Relaxed structures from a DFT study of SiH4 adsorbed on Si(111), with one OH on each top Si atom

They can include metastable forms and reference structures, such as a clean host or a free molecule. Learned potentials proposed many of the starting structures, and made any amorphous part.

A slab (H22O9Si55), relaxed in r2SCAN+rVV10 with the first 27 atoms held:
86
Lattice="11.531 0 0 -5.7655 9.9862 0 0 0 28" pbc="T T F"
H 1.922 1.11 5
H 5.765 1.11 5
H 9.609 1.11 5
H 0 4.439 5
H 3.844 4.439 5
H 7.687 4.439 5
H -1.922 7.768 5
H 1.922 7.768 5
H 5.765 7.768 5
Si 1.922 1.11 6.495
Si 5.766 1.11 6.495
Si 9.609 1.11 6.495
Si 0 4.438 6.495
Si 3.844 4.438 6.495
Si 7.687 4.438 6.495
Si -1.922 7.767 6.495
Si 1.922 7.767 6.495
Si 5.766 7.767 6.495
Si 0 0 7.28
Si 3.844 0 7.28
Si 7.687 0 7.28
Si -1.922 3.329 7.28
Si 1.922 3.329 7.28
Si 5.766 3.329 7.28
Si -3.844 6.657 7.28
Si 0 6.657 7.28
Si 3.844 6.657 7.28
Si 0 0.001 9.628
Si 3.845 0.005 9.63
Si 7.689 0 9.628
Si -1.921 3.33 9.629
Si 1.925 3.326 9.629
Si 5.764 3.329 9.63
Si -3.843 6.657 9.627
Si -0.003 6.658 9.625
Si 3.845 6.66 9.627
Si 0.001 2.22 10.415
Si 3.846 2.221 10.433
Si 7.688 2.219 10.41
Si -1.922 5.548 10.416
Si 1.92 5.548 10.398
Si 5.766 5.548 10.413
Si -3.842 8.877 10.406
Si 0.001 8.876 10.409
Si 3.845 8.877 10.417
Si 1.915 5.521 12.744
Si 0.001 2.191 12.769
Si 3.848 2.194 12.798
Si 7.689 2.191 12.762
Si -1.924 5.52 12.772
Si 5.764 5.522 12.766
Si -3.84 8.848 12.756
Si 0.002 8.846 12.761
Si 3.846 8.85 12.773
Si 1.919 1.067 13.547
Si 5.778 1.066 13.549
Si 9.609 1.078 13.545
Si 0.002 4.404 13.541
Si 3.833 4.423 13.541
Si 7.684 4.401 13.542
Si -1.92 7.735 13.542
Si 1.923 7.726 13.535
Si 5.773 7.735 13.543
O 1.898 0.912 15.21
O 5.808 0.912 15.212
O 9.603 0.974 15.212
O 0.016 4.295 15.208
O 7.68 4.271 15.208
O 3.797 4.39 15.213
O -1.919 7.635 15.209
O 1.926 7.579 15.201
O 5.79 7.622 15.209
H 3.686 5.254 15.627
H 1.912 1.738 15.707
H 5.893 1.734 15.71
H 9.604 1.819 15.675
H 0.022 5.138 15.674
H 7.621 5.105 15.687
H 1.92 8.412 15.686
H -1.916 8.481 15.67
H 5.851 8.463 15.675
H 5.737 3.114 17.152
H 3.483 2.221 17.303
Si 4.485 3.099 17.948
H 3.965 4.478 18.088
H 4.793 2.56 19.296

A slab (H22O9Si55), relaxed in r2SCAN+rVV10 with the first 27 atoms held:
86
Lattice="11.531 0 0 -5.7655 9.9862 0 0 0 28" pbc="T T F"
H 1.922 1.11 5
H 5.765 1.11 5
H 9.609 1.11 5
H 0 4.439 5
H 3.844 4.439 5
H 7.687 4.439 5
H -1.922 7.768 5
H 1.922 7.768 5
H 5.765 7.768 5
Si 1.922 1.11 6.495
Si 5.766 1.11 6.495
Si 9.609 1.11 6.495
Si 0 4.438 6.495
Si 3.844 4.438 6.495
Si 7.687 4.438 6.495
Si -1.922 7.767 6.495
Si 1.922 7.767 6.495
Si 5.766 7.767 6.495
Si 0 0 7.28
Si 3.844 0 7.28
Si 7.687 0 7.28
Si -1.922 3.329 7.28
Si 1.922 3.329 7.28
Si 5.766 3.329 7.28
Si -3.844 6.657 7.28
Si 0 6.657 7.28
Si 3.844 6.657 7.28
Si 0.002 0.005 9.63
Si 3.845 0 9.628
Si 7.687 0.001 9.628
Si -1.919 3.326 9.629
Si 1.92 3.329 9.63
Si 5.767 3.329 9.629
Si 0.001 6.66 9.627
Si 3.844 6.657 9.627
Si 7.684 6.658 9.625
Si 0.002 2.221 10.432
Si 3.845 2.219 10.41
Si 7.689 2.219 10.415
Si -1.923 5.548 10.399
Si 1.923 5.548 10.412
Si 5.765 5.548 10.416
Si -3.842 8.876 10.41
Si 0.002 8.877 10.416
Si 3.846 8.876 10.406
Si -1.929 5.52 12.746
Si 0.005 2.194 12.797
Si 3.846 2.191 12.762
Si 7.69 2.191 12.77
Si 1.921 5.522 12.765
Si 5.763 5.52 12.772
Si -3.842 8.846 12.762
Si 0.003 8.849 12.772
Si 3.847 8.847 12.756
Si 1.935 1.067 13.549
Si 5.767 1.077 13.545
Si 9.608 1.067 13.547
Si -0.01 4.422 13.54
Si 3.84 4.401 13.542
Si 7.688 4.404 13.542
Si -1.92 7.726 13.536
Si 1.93 7.734 13.542
Si 5.768 7.735 13.542
O 1.965 0.916 15.212
O 9.59 0.911 15.21
O 5.761 0.971 15.212
O 3.834 4.272 15.208
O 7.699 4.295 15.208
O -0.045 4.386 15.213
O -1.915 7.582 15.202
O 1.945 7.621 15.209
O 5.768 7.633 15.209
H -0.156 5.25 15.628
H 2.053 1.74 15.708
H 9.616 1.736 15.707
H 5.769 1.815 15.677
H 3.772 5.106 15.686
H 7.699 5.138 15.675
H -1.918 8.415 15.686
H 2.002 8.463 15.675
H 5.77 8.479 15.67
H 1.884 3.113 17.172
H -0.367 2.209 17.293
Si 0.622 3.091 17.951
H 0.092 4.466 18.087
H 0.915 2.552 19.302

A slab (H22O9Si55), relaxed in r2SCAN+rVV10 with the first 27 atoms held:
86
Lattice="11.531 0 0 -5.7655 9.9862 0 0 0 28" pbc="T T F"
H 1.922 1.11 5
H 5.765 1.11 5
H 9.609 1.11 5
H 0 4.439 5
H 3.844 4.439 5
H 7.687 4.439 5
H -1.922 7.768 5
H 1.922 7.768 5
H 5.765 7.768 5
Si 1.922 1.11 6.495
Si 5.766 1.11 6.495
Si 9.609 1.11 6.495
Si 0 4.438 6.495
Si 3.844 4.438 6.495
Si 7.687 4.438 6.495
Si -1.922 7.767 6.495
Si 1.922 7.767 6.495
Si 5.766 7.767 6.495
Si 0 0 7.28
Si 3.844 0 7.28
Si 7.687 0 7.28
Si -1.922 3.329 7.28
Si 1.922 3.329 7.28
Si 5.766 3.329 7.28
Si -3.844 6.657 7.28
Si 0 6.657 7.28
Si 3.844 6.657 7.28
Si 3.843 0.001 9.631
Si 7.686 0 9.629
Si 1.924 3.331 9.627
Si 5.764 3.33 9.629
Si 9.605 3.328 9.623
Si -3.841 6.661 9.63
Si 0.003 6.658 9.628
Si 3.845 6.658 9.629
Si -5.763 9.982 9.628
Si -0.002 2.219 10.393
Si 3.844 2.219 10.419
Si 7.686 2.219 10.413
Si -1.918 5.546 10.405
Si 1.925 5.548 10.417
Si 5.769 5.549 10.412
Si -3.841 8.878 10.427
Si -0.001 8.876 10.418
Si 3.844 8.877 10.413
Si -0.012 2.189 12.738
Si 3.838 2.193 12.775
Si 7.681 2.192 12.766
Si -1.915 5.514 12.755
Si 1.928 5.52 12.773
Si 5.774 5.522 12.765
Si -0.003 8.847 12.773
Si 3.842 8.848 12.766
Si -3.841 8.851 12.788
Si 1.902 1.089 13.539
Si 5.761 1.075 13.545
Si 9.605 1.076 13.536
Si 0.006 4.393 13.532
Si 3.856 4.408 13.547
Si 7.697 4.405 13.541
Si -1.919 7.718 13.548
Si 1.921 7.733 13.547
Si 5.763 7.733 13.548
O 1.836 1.044 15.211
O 5.769 0.966 15.212
O 9.617 0.969 15.203
O 0.015 4.235 15.198
O 3.878 4.303 15.213
O 7.718 4.298 15.207
O -1.917 7.54 15.207
O 1.92 7.625 15.214
O 5.745 7.609 15.215
H 1.604 1.888 15.618
H 5.668 1.803 15.678
H 9.563 1.811 15.668
H 0.045 5.064 15.689
H 3.96 5.143 15.677
H 7.791 5.141 15.669
H -1.903 8.354 15.726
H 5.712 8.448 15.687
H 1.91 8.468 15.68
H -2.006 9.513 17.241
H 3.784 1.959 17.264
Si 3.351 0.741 17.985
H 1.882 0.747 18.164
H 4.002 0.702 19.317

A slab (H22O9Si55), relaxed in r2SCAN+rVV10 with the first 27 atoms held:
86
Lattice="11.531 0 0 -5.7655 9.9862 0 0 0 28" pbc="T T F"
H 1.922 1.11 5
H 5.765 1.11 5
H 9.609 1.11 5
H 0 4.439 5
H 3.844 4.439 5
H 7.687 4.439 5
H -1.922 7.768 5
H 1.922 7.768 5
H 5.765 7.768 5
Si 1.922 1.11 6.495
Si 5.766 1.11 6.495
Si 9.609 1.11 6.495
Si 0 4.438 6.495
Si 3.844 4.438 6.495
Si 7.687 4.438 6.495
Si -1.922 7.767 6.495
Si 1.922 7.767 6.495
Si 5.766 7.767 6.495
Si 0 0 7.28
Si 3.844 0 7.28
Si 7.687 0 7.28
Si -1.922 3.329 7.28
Si 1.922 3.329 7.28
Si 5.766 3.329 7.28
Si -3.844 6.657 7.28
Si 0 6.657 7.28
Si 3.844 6.657 7.28
Si -0.002 0.002 9.629
Si 3.843 0.003 9.629
Si 7.687 0 9.629
Si -1.919 3.328 9.63
Si 1.923 3.329 9.63
Si 5.765 3.326 9.628
Si -3.84 6.656 9.623
Si 0.002 6.659 9.629
Si 3.843 6.659 9.627
Si 0.004 2.219 10.423
Si 3.843 2.22 10.424
Si 7.69 2.219 10.413
Si -1.919 5.548 10.413
Si 1.924 5.548 10.414
Si 5.769 5.547 10.399
Si -3.845 8.874 10.402
Si -0.001 8.878 10.415
Si 3.843 8.877 10.416
Si 5.775 5.518 12.746
Si -3.848 8.841 12.75
Si 0.006 2.191 12.781
Si 3.844 2.191 12.784
Si 7.691 2.191 12.766
Si -1.916 5.521 12.766
Si 1.929 5.521 12.768
Si -0.004 8.85 12.77
Si 3.841 8.848 12.771
Si 1.925 1.056 13.547
Si 5.772 1.076 13.549
Si 9.612 1.075 13.548
Si 0.007 4.409 13.547
Si 3.86 4.413 13.539
Si 7.693 4.404 13.538
Si -1.929 7.734 13.54
Si 1.917 7.733 13.545
Si 5.764 7.725 13.534
O 1.934 0.869 15.206
O 5.785 0.965 15.216
O 9.609 0.961 15.215
O 0.004 4.318 15.215
O 7.683 4.293 15.205
O 3.905 4.354 15.211
O -1.953 7.628 15.207
O 1.903 7.614 15.211
O 5.761 7.584 15.2
H 4.079 5.204 15.632
H 1.946 1.679 15.731
H 5.825 1.806 15.684
H 9.618 1.802 15.684
H 7.73 5.134 15.672
H 0.098 5.163 15.669
H 5.753 8.418 15.682
H -2.022 8.472 15.668
H 1.862 8.452 15.683
H 1.862 2.825 17.229
H 2.083 5.236 17.386
Si 2.42 3.943 18.023
H 3.889 3.792 18.137
H 1.816 3.892 19.376
